Relaxed structures from a DFT study of La in place of Hf paired with a vacancy of O at the 180° domain wall on (100) in polar orthorhombic (Pca21) HfO2

They can include metastable forms and reference structures, such as a clean host or a free molecule. Learned potentials proposed many of the starting structures, and made any amorphous part.

The defect with the wall at one place (Hf63LaO127, charge +1), relaxed in r2SCAN+rVV10:
191
Lattice="5.0433 5.0175 0 -5.0433 5.0175 0 0.0001 -0.3324 41.897" pbc="T T T"
O -1.253 3.91 0.12
O 3.79 3.91 0.121
O -3.813 6.097 0.501
O 1.23 6.097 0.5
Hf -0.192 2.425 1.164
Hf -0.192 7.443 1.163
Hf -2.673 4.742 1.499
Hf 2.371 4.742 1.499
O -1.005 5.825 2.093
O 4.039 5.825 2.094
O 1.095 3.37 2.502
O 1.095 8.388 2.502
O -1.437 3.399 2.727
O -1.437 8.416 2.728
O -3.46 5.75 3.2
O 1.583 5.75 3.2
Hf -0.184 4.747 3.777
Hf -0.184 9.765 3.777
Hf 2.347 2.386 4.106
Hf 2.347 7.403 4.106
O -0.903 1.397 4.653
O -0.903 6.415 4.653
O 1.085 3.751 5.133
O 1.085 8.768 5.133
O -1.435 3.752 5.334
O 3.608 3.752 5.335
O -3.411 6.406 5.837
O 1.633 6.406 5.837
Hf -0.182 2.38 6.389
Hf -0.182 7.397 6.389
Hf -2.7 4.718 6.718
Hf 2.343 4.718 6.718
O -0.883 5.698 7.248
O 4.16 5.699 7.248
O 1.091 3.339 7.757
O 1.091 8.357 7.757
O -1.434 3.34 7.948
O -1.434 8.357 7.948
O -3.411 5.692 8.457
O 1.632 5.692 8.457
Hf -0.176 4.694 8.997
Hf -0.175 9.712 8.997
Hf 2.342 2.361 9.327
Hf 2.342 7.379 9.327
O -0.896 1.356 9.867
O -0.897 6.373 9.867
O 1.082 3.713 10.373
O 1.082 8.73 10.372
O -1.435 3.708 10.576
O 3.608 3.708 10.576
O -3.424 6.364 11.05
O 1.619 6.363 11.05
Hf -0.181 2.322 11.61
Hf -0.181 7.34 11.609
Hf -2.713 4.688 11.938
Hf 2.33 4.687 11.938
O -0.941 5.682 12.513
O 4.101 5.682 12.512
O 1.086 3.312 12.975
O 1.086 8.33 12.973
O -1.433 3.292 13.207
O -1.434 8.31 13.206
O -3.538 5.73 13.608
O 1.505 5.73 13.608
Hf -0.153 4.64 14.222
Hf -0.152 9.657 14.221
Hf 2.332 2.312 14.548
Hf 2.333 7.329 14.547
O -1.312 5.964 15.218
O 3.73 5.962 15.217
O -3.797 3.765 15.579
O 1.247 3.766 15.584
O -1.253 3.498 15.816
O -1.254 8.515 15.814
O 1.308 1.305 16.19
O 1.31 6.322 16.191
Hf -2.342 4.954 16.827
Hf 2.703 4.954 16.827
Hf 0.143 2.629 17.156
Hf 0.141 7.644 17.152
O -1.509 1.531 17.798
O -1.512 6.549 17.799
O -3.618 3.967 18.185
O 1.427 3.971 18.198
O -1.093 3.956 18.426
O 3.949 3.955 18.418
O 0.932 1.585 18.895
O 0.928 6.6 18.899
Hf -2.341 2.575 19.435
Hf 2.706 2.575 19.436
Hf -4.871 4.94 19.762
Hf 0.172 4.941 19.773
O -1.626 5.918 20.355
O 3.41 5.914 20.352
O -3.619 3.562 20.805
O 1.429 3.557 20.838
O -1.091 3.542 21.027
O -1.088 8.553 21.012
O 0.876 0.896 21.541
O 0.885 5.898 21.562
Hf -2.361 4.897 22.044
Hf 2.701 4.903 22.044
Hf 0.171 2.581 22.385
Hf 0.158 7.585 22.381
O -1.636 1.573 22.948
O -1.648 6.575 22.957
O -3.634 3.91 23.403
O 1.434 3.934 23.492
O -1.108 3.943 23.642
O 3.942 3.948 23.588
O 0.875 1.589 24.178
O 0.818 6.603 24.251
Hf -2.364 2.57 24.647
Hf 2.719 2.544 24.654
Hf 0.117 -0.082 24.965
Hf 0.184 4.822 25.023
O 3.331 5.923 25.586
O -1.59 5.929 25.677
O -3.558 3.682 25.951
O -1.15 8.622 26.114
O 1.453 3.33 26.157
O -1.1 3.487 26.275
O 0.861 5.527 26.837
O 0.679 0.758 26.912
Hf -2.424 4.858 27.306
Hf 2.711 4.859 27.308
La 0.134 7.465 27.511
Hf 0.187 2.574 27.633
O 3.063 6.636 28.235
O -1.997 6.568 28.266
O -3.567 3.892 28.897
O -1.058 3.948 28.879
O 1.422 4.017 28.864
O 3.89 3.925 28.965
O 0.651 1.677 29.52
Hf 2.646 2.537 29.988
Hf -2.2 2.635 30.005
Hf -4.885 4.866 30.296
Hf 0.167 4.679 30.426
O -1.567 5.855 30.814
O 3.355 5.868 30.836
O -3.572 3.442 31.366
O 1.449 3.435 31.472
O -1.033 3.487 31.55
O -1.065 8.537 31.537
O 0.924 5.908 31.867
O 0.903 0.794 32.059
Hf -2.345 4.874 32.62
Hf 2.735 4.862 32.597
Hf 0.205 7.551 32.925
Hf 0.231 2.472 33.015
O -1.621 6.55 33.432
O -1.6 1.525 33.452
O -3.579 3.882 33.979
O 1.467 3.9 33.993
O -1.062 3.867 34.143
O 3.993 3.871 34.143
O 0.915 6.51 34.597
O 0.934 1.505 34.677
Hf -2.318 2.497 35.225
Hf 2.749 2.514 35.237
Hf -4.835 4.823 35.57
Hf 0.211 4.832 35.556
O -1.602 5.826 36.06
O 3.437 5.818 36.061
O -3.584 3.445 36.58
O 1.465 3.45 36.586
O -1.056 3.467 36.77
O -1.053 8.487 36.778
O 0.94 5.829 37.232
O 0.932 0.795 37.254
Hf -2.317 4.825 37.841
Hf 2.722 4.829 37.845
Hf 0.213 2.461 38.173
Hf 0.214 7.477 38.179
O -1.559 1.471 38.697
O -1.558 6.485 38.696
O -3.579 3.821 39.186
O 1.462 3.822 39.187
O -1.067 3.842 39.407
O 3.976 3.841 39.408
O 1.036 1.387 39.804
O 1.038 6.399 39.799
Hf -2.345 2.479 40.45
Hf 2.697 2.479 40.45
Hf -4.824 4.792 40.788
Hf 0.219 4.79 40.789
O -1.196 1.124 41.396
O -1.195 6.142 41.394
O 1.285 3.304 41.792
O 1.285 8.322 41.79

The defect with the wall at one place (Hf63LaO127, charge +1), relaxed in r2SCAN+rVV10:
191
Lattice="5.0433 5.0175 0 -5.0433 5.0175 0 0.0001 -0.3324 41.897" pbc="T T T"
O -1.255 3.873 0.081
O 3.789 3.874 0.079
O -3.814 6.07 0.453
O 1.231 6.071 0.453
Hf -0.165 2.419 1.096
Hf -0.166 7.437 1.094
Hf -2.647 4.746 1.422
Hf 2.397 4.747 1.419
O -0.988 5.835 2.058
O 4.051 5.839 2.063
O 1.116 3.401 2.455
O 1.117 8.415 2.458
O -1.407 3.416 2.685
O -1.407 8.433 2.676
O -3.43 5.785 3.154
O 1.613 5.782 3.16
Hf -0.161 4.795 3.699
Hf -0.16 9.807 3.698
Hf 2.372 2.432 4.024
Hf 2.374 7.443 4.03
O -0.862 1.45 4.613
O -0.868 6.478 4.601
O 1.118 3.812 5.082
O 1.12 8.828 5.087
O -1.406 3.809 5.28
O 3.633 3.834 5.271
O -3.379 6.478 5.792
O 1.677 6.488 5.811
Hf -0.139 2.462 6.3
Hf -0.147 7.476 6.31
Hf -2.656 4.789 6.631
Hf 2.379 4.797 6.641
O -0.807 5.742 7.143
O 4.175 5.805 7.211
O 1.119 3.459 7.699
O 1.127 8.459 7.723
O -1.402 8.423 7.841
O -1.402 3.433 7.917
O -3.372 5.814 8.379
O 1.702 5.81 8.495
Hf -0.143 4.811 8.913
Hf -0.122 9.838 8.877
Hf 2.351 2.477 9.213
Hf 2.438 7.519 9.302
O -0.95 6.44 9.691
O -0.704 1.558 9.838
O -3.848 3.936 10.32
O 3.596 3.963 10.323
O 1.103 3.856 10.352
O -1.391 3.856 10.605
O -3.257 6.625 11.156
O 1.944 6.552 11.208
Hf -0.12 2.521 11.595
La -0.195 7.444 11.637
Hf 2.495 4.768 11.743
Hf -2.724 4.822 11.933
O -0.794 0.766 12.456
O -0.989 5.627 12.626
O 1.088 3.856 13.047
O -1.418 3.307 13.247
O 1.162 8.548 13.239
O 3.517 3.635 13.301
O -3.49 5.973 13.717
Hf -0.353 4.744 14.312
Hf 4.85 4.923 14.28
Hf 2.321 2.576 14.609
Hf -2.711 2.704 14.748
O -0.889 6.576 15.077
O -0.98 1.542 15.174
O 1.024 3.907 15.65
O -4.002 3.986 15.77
O -1.515 3.918 15.858
O 3.567 3.889 15.872
O 1.535 6.478 16.158
O 1.62 1.589 16.38
Hf -0.191 2.517 16.942
Hf -0.242 7.566 16.9
Hf 2.299 4.865 17.238
Hf -2.779 4.923 17.32
O -0.934 5.87 17.736
O -0.928 0.847 17.752
O 1.041 3.522 18.284
O 1.03 8.509 18.296
O -1.48 3.529 18.444
O 3.55 3.524 18.452
O 1.594 5.905 18.909
O -3.473 5.89 18.989
Hf -0.223 4.905 19.523
Hf 4.796 4.881 19.546
Hf 2.298 2.569 19.88
Hf 2.297 7.58 19.865
O -0.926 1.579 20.358
O -0.921 6.605 20.352
O -4 3.95 20.892
O 1.047 3.957 20.882
O -1.478 3.937 21.055
O 3.561 3.931 21.068
O 1.596 1.595 21.582
O 1.589 6.597 21.559
Hf -0.219 2.589 22.141
Hf -0.215 7.601 22.147
Hf -2.739 4.918 22.472
Hf 2.302 4.92 22.479
O -0.928 0.898 22.974
O -0.925 5.911 22.972
O 1.047 3.557 23.493
O 1.049 8.571 23.494
O -1.47 3.569 23.685
O 3.574 3.57 23.688
O -3.454 5.928 24.161
O 1.585 5.934 24.157
Hf -0.213 4.948 24.752
Hf 4.832 4.95 24.752
Hf -2.74 2.585 25.083
Hf 2.303 2.583 25.081
O -0.964 1.598 25.613
O -0.964 6.615 25.613
O -3.982 3.966 26.091
O 1.062 3.966 26.09
O -1.458 3.979 26.315
O 3.585 3.979 26.316
O 1.479 1.539 26.712
O 1.479 6.556 26.711
Hf -0.171 2.638 27.359
Hf -0.172 7.656 27.359
Hf -2.732 4.962 27.688
Hf 2.311 4.962 27.687
O -1.334 1.309 28.313
O -1.334 6.326 28.313
O 1.229 3.501 28.694
O 1.229 8.518 28.694
O -1.271 3.77 28.923
O 3.772 3.77 28.923
O -3.754 5.967 29.289
O 1.289 5.967 29.289
Hf -2.351 2.312 29.963
Hf -2.351 7.33 29.964
Hf 0.136 4.638 30.29
Hf 0.136 9.655 30.29
O -1.522 5.728 30.892
O 3.521 5.728 30.892
O 1.417 3.289 31.299
O 1.417 8.306 31.299
O -1.101 3.31 31.528
O -1.101 8.328 31.529
O -4.113 5.678 31.986
O 0.93 5.678 31.985
Hf -2.342 4.685 32.57
Hf 2.701 4.685 32.57
Hf 0.172 2.318 32.896
Hf 0.172 7.335 32.896
O -1.623 6.357 33.451
O 3.42 6.357 33.451
O -3.616 3.704 33.922
O 1.427 3.704 33.922
O -1.091 3.705 34.13
O 3.953 3.705 34.13
O 0.9 1.347 34.621
O 0.9 6.364 34.621
Hf -2.345 2.356 35.18
Hf -2.345 7.373 35.18
Hf -4.866 4.686 35.502
Hf 0.177 4.686 35.502
O -1.619 5.695 36.047
O 3.425 5.695 36.047
O -3.607 3.336 36.543
O 1.436 3.336 36.543
O -1.089 3.339 36.752
O -1.088 8.356 36.752
O 0.909 0.686 37.218
O 0.909 5.704 37.217
Hf -2.339 4.726 37.786
Hf 2.705 4.726 37.786
Hf 0.194 2.358 38.112
Hf 0.195 7.376 38.112
O -1.573 1.362 38.685
O -1.573 6.379 38.685
O -3.603 3.731 39.145
O 1.44 3.731 39.144
O -1.084 3.752 39.376
O 3.96 3.753 39.375
O 1.024 1.313 39.773
O 1.024 6.331 39.774
Hf -2.361 2.401 40.393
Hf 2.683 2.402 40.392
Hf -4.844 4.73 40.717
Hf 0.198 4.73 40.717
O -1.198 1.077 41.385
O -1.199 6.096 41.384
O 1.287 3.277 41.748
O 1.286 8.295 41.749

The defect with the wall at one place (Hf63LaO127, charge +1), relaxed in r2SCAN+rVV10:
191
Lattice="5.0433 5.0175 0 -5.0433 5.0175 0 0.0001 -0.3324 41.897" pbc="T T T"
O -1.26 3.903 0.112
O 3.783 3.903 0.112
O -3.821 6.089 0.496
O 1.222 6.089 0.496
Hf -0.198 2.418 1.143
Hf -0.198 7.435 1.143
Hf -2.678 4.733 1.48
Hf 2.365 4.733 1.48
O -1.012 5.819 2.088
O 4.031 5.819 2.088
O 1.09 3.363 2.493
O 1.09 8.381 2.492
O -1.442 3.39 2.718
O -1.442 8.408 2.718
O -3.465 5.741 3.195
O 1.578 5.741 3.195
Hf -0.19 4.74 3.757
Hf -0.19 9.758 3.757
Hf 2.342 2.378 4.087
Hf 2.342 7.396 4.087
O -0.91 1.388 4.647
O -0.91 6.405 4.647
O 1.079 3.741 5.124
O 1.079 8.758 5.124
O -1.441 3.745 5.325
O 3.603 3.745 5.325
O -3.416 6.399 5.831
O 1.628 6.399 5.831
Hf -0.188 2.37 6.369
Hf -0.187 7.388 6.369
Hf -2.706 4.709 6.698
Hf 2.337 4.709 6.698
O -0.888 5.69 7.241
O 4.154 5.69 7.241
O 1.085 3.331 7.749
O 1.085 8.349 7.748
O -1.441 3.329 7.939
O -1.44 8.346 7.938
O -3.416 5.681 8.45
O 1.627 5.68 8.451
Hf -0.182 4.685 8.978
Hf -0.182 9.703 8.977
Hf 2.334 2.353 9.307
Hf 2.335 7.369 9.308
O -0.902 1.346 9.86
O -0.905 6.362 9.86
O 1.074 3.701 10.366
O 1.074 8.718 10.361
O -1.442 3.698 10.568
O 3.6 3.701 10.565
O -3.43 6.355 11.045
O 1.614 6.353 11.045
Hf -0.187 2.311 11.591
Hf -0.189 7.328 11.588
Hf -2.719 4.677 11.918
Hf 2.322 4.675 11.921
O -0.943 5.668 12.507
O 4.093 5.673 12.506
O 1.078 3.301 12.973
O 1.081 8.318 12.957
O -1.44 3.279 13.199
O -1.441 8.294 13.19
O -3.539 5.717 13.604
O 1.5 5.715 13.613
Hf -0.161 4.628 14.204
Hf -0.157 9.64 14.195
Hf 2.327 2.304 14.532
Hf 2.332 7.317 14.529
O 3.732 5.947 15.213
O -1.31 5.956 15.213
O -3.8 3.752 15.549
O 1.247 3.766 15.589
O -1.254 3.481 15.812
O -1.255 8.492 15.792
O 1.307 1.307 16.191
O 1.33 6.323 16.216
Hf -2.352 4.941 16.805
Hf 2.721 4.943 16.805
Hf 0.148 2.635 17.149
Hf 0.13 7.629 17.134
O -1.477 1.507 17.814
O -1.512 6.519 17.809
O -3.639 3.956 18.127
O 1.43 3.982 18.222
O -1.107 3.956 18.42
O 3.945 3.958 18.364
O 0.953 1.601 18.905
O 0.885 6.616 18.978
Hf -2.36 2.598 19.41
Hf 2.734 2.569 19.418
Hf 0.105 -0.018 19.718
Hf 0.185 4.871 19.782
O 3.364 5.988 20.389
O -1.554 5.987 20.472
O -3.561 3.732 20.69
O 1.445 3.372 20.902
O -1.151 8.673 20.883
O -1.103 3.54 21.048
O 0.886 5.584 21.58
O 0.699 0.808 21.666
Hf -2.427 4.9 22.07
Hf 2.716 4.9 22.079
La 0.13 7.507 22.27
Hf 0.183 2.616 22.394
O -1.985 6.603 23.04
O 3.076 6.675 23.007
O -1.058 3.989 23.648
O 1.418 4.057 23.621
O -3.568 3.929 23.659
O 3.889 3.965 23.732
O 0.657 1.714 24.281
Hf 2.646 2.576 24.753
Hf -2.2 2.677 24.771
Hf -4.885 4.907 25.061
Hf 0.166 4.721 25.191
O -1.569 5.894 25.583
O 3.356 5.908 25.602
O -3.572 3.485 26.132
O 1.449 3.478 26.236
O -1.032 3.526 26.314
O -1.065 8.575 26.301
O 0.922 5.949 26.634
O 0.9 0.834 26.828
Hf -2.345 4.913 27.386
Hf 2.737 4.902 27.362
Hf 0.204 7.594 27.691
Hf 0.23 2.515 27.781
O -1.607 1.57 28.213
O -1.627 6.596 28.194
O -3.578 3.923 28.749
O 1.468 3.94 28.761
O -1.059 3.911 28.902
O 3.995 3.915 28.902
O 0.904 6.554 29.371
O 0.923 1.549 29.451
Hf -2.317 2.536 29.986
Hf 2.749 2.552 29.998
Hf -4.838 4.864 30.339
Hf 0.208 4.873 30.325
O 3.418 5.844 30.813
O -1.62 5.852 30.812
O -3.586 3.478 31.351
O 1.464 3.483 31.357
O -1.056 3.496 31.515
O -1.053 8.515 31.522
O 0.909 5.849 32.03
O 0.902 0.817 32.051
Hf -2.317 4.846 32.598
Hf 2.723 4.849 32.602
Hf 0.202 2.513 32.937
Hf 0.204 7.529 32.944
O -1.622 1.53 33.427
O -1.62 6.544 33.428
O -3.58 3.879 33.964
O 1.46 3.881 33.964
O -1.064 3.87 34.136
O 3.979 3.869 34.138
O 0.903 6.529 34.649
O 0.9 1.517 34.653
Hf -2.317 2.497 35.213
Hf 2.724 2.496 35.213
Hf -4.838 4.832 35.543
Hf 0.205 4.83 35.544
O -1.615 5.816 36.051
O 3.428 5.816 36.052
O -3.585 3.452 36.571
O 1.458 3.452 36.572
O -1.06 3.463 36.765
O -1.06 8.48 36.766
O 0.926 0.797 37.242
O 0.926 5.815 37.241
Hf -2.325 4.822 37.825
Hf 2.719 4.822 37.824
Hf 0.207 2.459 38.156
Hf 0.206 7.477 38.156
O -1.565 1.465 38.689
O -1.565 6.482 38.689
O -3.585 3.815 39.176
O 1.458 3.815 39.177
O -1.073 3.838 39.399
O 3.97 3.838 39.399
O 1.029 1.382 39.798
O 1.029 6.399 39.798
Hf -2.351 2.472 40.431
Hf 2.693 2.472 40.431
Hf -4.83 4.785 40.769
Hf 0.214 4.785 40.768
O -1.204 1.116 41.389
O -1.204 6.134 41.389
O 1.278 3.299 41.781
O 1.278 8.317 41.781

The defect with the wall at one place (Hf63LaO127, charge +1), relaxed in r2SCAN+rVV10:
191
Lattice="5.0433 5.0175 0 -5.0433 5.0175 0 0.0001 -0.3324 41.897" pbc="T T T"
O -1.264 3.904 0.114
O 3.78 3.904 0.114
O -3.824 6.098 0.485
O 1.219 6.098 0.484
Hf -0.184 2.443 1.147
Hf -0.184 7.46 1.147
Hf -2.669 4.767 1.477
Hf 2.374 4.767 1.477
O -1.009 5.857 2.087
O 4.034 5.857 2.087
O 1.093 3.417 2.493
O 1.093 8.434 2.493
O -1.433 3.437 2.721
O -1.432 8.454 2.721
O -3.457 5.803 3.188
O 1.586 5.803 3.188
Hf -0.189 4.81 3.757
Hf 4.855 4.81 3.757
Hf 2.343 2.445 4.087
Hf 2.343 7.463 4.087
O -0.899 1.468 4.645
O -0.9 6.486 4.645
O 1.086 3.827 5.124
O 1.086 8.845 5.123
O -1.44 3.833 5.322
O 3.603 3.833 5.322
O -3.414 6.493 5.834
O 1.629 6.493 5.834
Hf -0.182 2.477 6.368
Hf -0.182 7.494 6.368
Hf -2.7 4.807 6.699
Hf 2.343 4.807 6.699
O -0.885 5.801 7.235
O 4.157 5.801 7.235
O 1.083 3.451 7.753
O 1.083 8.469 7.751
O -1.438 3.448 7.934
O -1.438 8.465 7.933
O -3.401 5.806 8.456
O 1.642 5.805 8.456
Hf -0.184 4.828 8.974
Hf 4.86 4.828 8.974
Hf 2.336 2.487 9.31
Hf 2.337 7.504 9.31
O -0.881 1.507 9.848
O -0.883 6.524 9.847
O -3.963 3.863 10.365
O 1.08 3.863 10.369
O -1.443 3.865 10.549
O 3.601 3.866 10.547
O -3.411 6.533 11.069
O 1.633 6.531 11.068
Hf -0.185 2.503 11.585
Hf -0.185 7.521 11.583
Hf -2.712 4.836 11.917
Hf 2.33 4.833 11.916
O -0.905 0.823 12.47
O -0.899 5.837 12.469
O 1.069 3.481 12.985
O 1.07 8.501 12.973
O -1.446 3.483 13.176
O 3.595 3.478 13.172
O -3.43 5.845 13.662
O 1.612 5.84 13.662
Hf -0.192 4.867 14.196
Hf 4.85 4.866 14.194
Hf 2.317 2.509 14.531
Hf 2.319 7.522 14.525
O -0.942 1.512 15.12
O -0.954 6.52 15.116
O -3.969 3.876 15.562
O 1.07 3.879 15.596
O -1.446 3.897 15.807
O 3.594 3.904 15.791
O 1.501 1.466 16.237
O 1.519 6.485 16.224
Hf -0.174 2.542 16.807
Hf -0.168 7.566 16.797
Hf -2.718 4.869 17.138
Hf 2.315 4.866 17.149
O -1.277 1.186 17.848
O -1.296 6.223 17.836
O 1.214 8.44 18.142
O 1.239 3.388 18.217
O -1.277 3.677 18.421
O 3.769 3.689 18.376
O 1.302 5.846 18.808
O -3.672 5.847 18.853
Hf -2.377 2.236 19.408
Hf -2.304 7.232 19.418
Hf 0.076 9.627 19.705
Hf 0.157 4.457 19.773
O -1.433 5.705 20.532
O 3.544 5.75 20.452
O 1.454 8.345 20.693
O 1.387 2.999 20.856
O -1.173 8.343 20.912
O -1.122 3.249 21.077
O 1.033 5.353 21.418
O -4.305 5.474 21.671
Hf -2.449 4.585 22.067
Hf 2.756 4.625 22.077
La 0.094 7.13 22.296
Hf 0.15 2.259 22.383
O 3.149 6.378 23.029
O -2.018 6.295 23.056
O 1.399 3.82 23.581
O -3.585 3.597 23.656
O -1.064 3.719 23.657
O -1.154 8.689 23.743
O 0.665 1.448 24.282
Hf -2.414 7.337 24.749
Hf -2.198 2.427 24.785
Hf 0.159 9.657 25.064
Hf 0.168 4.483 25.18
O -1.559 5.665 25.587
O 3.372 5.661 25.601
O 1.484 8.294 26.146
O 1.452 3.258 26.225
O -1.031 3.299 26.313
O -1.064 8.346 26.31
O 0.928 5.743 26.609
O -4.143 5.64 26.824
Hf -2.339 4.712 27.387
Hf 2.743 4.694 27.361
Hf 0.211 7.386 27.694
Hf 0.231 2.304 27.779
O -1.626 6.399 28.198
O 3.433 6.39 28.211
O -3.58 3.735 28.752
O 1.464 3.75 28.751
O -1.056 3.72 28.901
O -1.044 8.743 28.903
O 0.913 6.367 29.37
O 0.928 1.367 29.454
Hf -2.319 2.368 29.987
Hf -2.297 7.402 29.999
Hf -4.84 4.69 30.341
Hf 0.205 4.698 30.325
O -1.617 5.689 30.811
O 3.421 5.682 30.812
O -3.584 3.322 31.354
O 1.464 3.329 31.356
O -1.061 3.341 31.516
O -1.059 8.36 31.524
O 0.901 5.702 32.028
O 0.895 0.67 32.051
Hf -2.316 4.713 32.6
Hf 2.724 4.717 32.603
Hf 0.202 2.374 32.938
Hf 0.204 7.39 32.944
O -1.629 1.403 33.428
O -1.626 6.417 33.429
O -3.586 3.759 33.963
O 1.455 3.762 33.962
O 3.979 3.749 34.138
O -1.063 3.75 34.136
O 0.902 1.404 34.654
O 0.905 6.416 34.65
Hf -2.324 2.4 35.215
Hf -2.326 7.416 35.214
Hf -4.845 4.729 35.545
Hf 0.198 4.727 35.546
O -1.616 5.725 36.051
O 3.427 5.725 36.052
O -3.588 3.367 36.572
O 1.455 3.367 36.573
O -1.069 3.379 36.767
O -1.07 8.396 36.768
O 0.916 0.72 37.242
O 0.916 5.738 37.241
Hf -2.328 4.758 37.826
Hf 2.716 4.758 37.826
Hf 0.203 2.392 38.158
Hf 0.203 7.41 38.157
O -1.572 1.404 38.696
O -1.573 6.421 38.696
O -3.596 3.77 39.173
O 1.447 3.77 39.173
O -1.077 3.786 39.4
O 3.966 3.786 39.4
O 1.027 1.344 39.798
O 1.027 6.362 39.798
Hf -2.362 2.441 40.437
Hf 2.681 2.441 40.437
Hf -4.845 4.764 40.767
Hf 0.199 4.764 40.767
O -1.201 1.111 41.4
O -1.201 6.128 41.4
O 1.279 3.301 41.78
O 1.279 8.319 41.78

The defect with the wall at one place (Hf63LaO127, charge +1), relaxed in r2SCAN+rVV10:
191
Lattice="5.0433 5.0175 0 -5.0433 5.0175 0 0.0001 -0.3324 41.897" pbc="T T T"
O -1.289 3.883 0.109
O 3.754 3.883 0.109
O -3.841 6.082 0.47
O 1.202 6.082 0.47
Hf -0.193 2.431 1.137
Hf -0.193 7.448 1.137
Hf -2.671 4.76 1.463
Hf 2.373 4.761 1.463
O -1.004 5.84 2.092
O 4.039 5.84 2.092
O 1.106 3.397 2.48
O 1.106 8.415 2.481
O -1.419 3.422 2.715
O -1.42 8.44 2.715
O -3.443 5.787 3.183
O 1.601 5.787 3.183
Hf -0.16 4.78 3.748
Hf -0.16 9.797 3.748
Hf 2.383 2.416 4.078
Hf 2.383 7.434 4.078
O -0.859 1.44 4.649
O -0.859 6.457 4.649
O 1.136 3.798 5.115
O 1.136 8.815 5.115
O -1.386 3.802 5.319
O 3.657 3.802 5.319
O -3.355 6.459 5.836
O 1.688 6.459 5.836
Hf -0.117 2.446 6.362
Hf -0.117 7.463 6.362
Hf -2.627 4.778 6.694
Hf 2.416 4.778 6.694
O -0.805 0.746 7.241
O -0.805 5.764 7.241
O 1.169 3.413 7.749
O 1.169 8.431 7.749
O -1.351 3.411 7.931
O -1.351 8.428 7.93
O -3.306 5.767 8.465
O 1.737 5.766 8.465
Hf -0.083 4.782 8.97
Hf -0.083 9.799 8.97
Hf 2.446 2.445 9.309
Hf 2.446 7.462 9.309
O -0.764 1.467 9.852
O -0.765 6.484 9.851
O -3.845 3.818 10.371
O 1.199 3.818 10.371
O -1.322 3.82 10.543
O 3.721 3.821 10.543
O -3.271 6.487 11.086
O 1.772 6.487 11.087
Hf -0.052 2.456 11.581
Hf -0.052 7.472 11.58
Hf -2.566 4.788 11.92
Hf 2.475 4.787 11.919
O -0.735 0.755 12.467
O -0.73 5.768 12.464
O 1.226 3.422 12.991
O 1.227 8.438 12.989
O -1.292 3.418 13.161
O -1.292 8.437 13.155
O -3.238 5.772 13.703
O 1.806 5.768 13.709
Hf -0.023 4.794 14.195
Hf -0.022 9.808 14.187
Hf -2.537 2.453 14.533
Hf 2.504 2.46 14.528
O -0.698 1.474 15.088
O -0.702 6.504 15.073
O -3.788 3.825 15.598
O 1.257 3.829 15.61
O -1.263 3.821 15.773
O 3.775 3.844 15.775
O -3.218 6.497 16.315
O 1.844 6.501 16.339
Hf 0.012 2.459 16.799
Hf 0.01 7.487 16.805
Hf -2.515 4.795 17.131
Hf 2.538 4.797 17.152
O -0.645 5.751 17.649
O -0.7 0.778 17.725
O 1.285 3.45 18.229
O 1.29 8.456 18.209
O -1.231 3.426 18.398
O -1.237 8.422 18.371
O -3.159 5.786 18.91
O 1.865 5.794 19.035
Hf 0.005 4.819 19.388
Hf 0.049 9.797 19.412
Hf 2.535 2.467 19.745
Hf -2.387 2.463 19.782
O -0.728 6.466 20.239
O -0.438 1.551 20.314
O -3.687 3.821 20.784
O 1.241 3.86 20.894
O 3.769 4.005 20.948
O -1.179 3.919 21.076
O -3.111 6.57 21.591
O 2.49 6.623 21.742
Hf 0.061 2.465 22.115
La 0.058 7.354 22.227
Hf 2.463 4.73 22.316
Hf -2.544 4.759 22.334
O 1.172 3.632 23.441
O -1.301 5.908 23.436
O -1.253 3.266 23.655
O 3.682 3.741 23.696
O -3.714 3.756 23.676
O 0.697 1.203 23.855
O 1.282 6.023 23.963
Hf 2.422 2.345 24.732
Hf -2.577 2.377 24.913
Hf -0.132 4.764 24.933
Hf 0.026 9.723 25.101
O 3.369 5.743 25.579
O -1.918 5.707 25.681
O 1.221 3.339 26.029
O 1.233 8.353 26.2
O -1.26 3.426 26.323
O -1.288 8.34 26.256
O 0.71 5.757 26.629
O 0.73 0.722 26.757
Hf 2.502 4.707 27.299
Hf -2.518 4.731 27.424
Hf -0.016 2.384 27.673
Hf -0.011 7.389 27.712
O 3.194 6.418 28.149
O -1.792 6.411 28.229
O 1.252 3.759 28.671
O -3.801 3.753 28.754
O -1.261 3.729 28.924
O 3.775 3.763 28.873
O 0.711 1.397 29.391
O 0.723 6.385 29.378
Hf -2.513 2.375 29.975
Hf 2.532 2.397 29.969
Hf 0.01 4.718 30.312
Hf 0.017 9.738 30.307
O -1.802 5.714 30.802
O 3.242 5.703 30.793
O 1.279 3.358 31.325
O 1.282 8.363 31.341
O -1.239 3.359 31.521
O -1.238 8.375 31.505
O 0.732 0.695 32.019
O 0.734 5.715 32.017
Hf -2.484 4.729 32.585
Hf 2.56 4.73 32.583
Hf 0.042 2.39 32.922
Hf 0.045 7.41 32.922
O -1.773 6.424 33.417
O 3.269 6.423 33.415
O 1.31 3.764 33.944
O -3.733 3.766 33.952
O -1.209 3.758 34.136
O 3.834 3.76 34.13
O 0.767 1.408 34.635
O 0.769 6.424 34.633
Hf -2.456 2.397 35.2
Hf 2.588 2.397 35.198
Hf -4.967 4.73 35.532
Hf 0.076 4.73 35.531
O -1.728 5.732 36.044
O 3.316 5.732 36.043
O 1.344 3.372 36.56
O 1.345 8.388 36.563
O -1.177 3.379 36.767
O -1.177 8.396 36.765
O 0.82 0.72 37.227
O 0.82 5.737 37.227
Hf -2.423 4.758 37.816
Hf 2.62 4.758 37.815
Hf 0.118 2.393 38.145
Hf 0.118 7.411 38.146
O -1.642 1.389 38.694
O -1.642 6.407 38.694
O -3.666 3.753 39.167
O 1.378 3.753 39.166
O -1.147 3.776 39.401
O 3.896 3.777 39.401
O 0.966 1.332 39.783
O 0.966 6.349 39.783
Hf -2.415 2.416 40.431
Hf 2.628 2.416 40.43
Hf -4.892 4.745 40.756
Hf 0.152 4.745 40.756
O -1.24 1.095 41.406
O -1.24 6.113 41.406
O 1.248 3.292 41.772
O 1.248 8.309 41.772
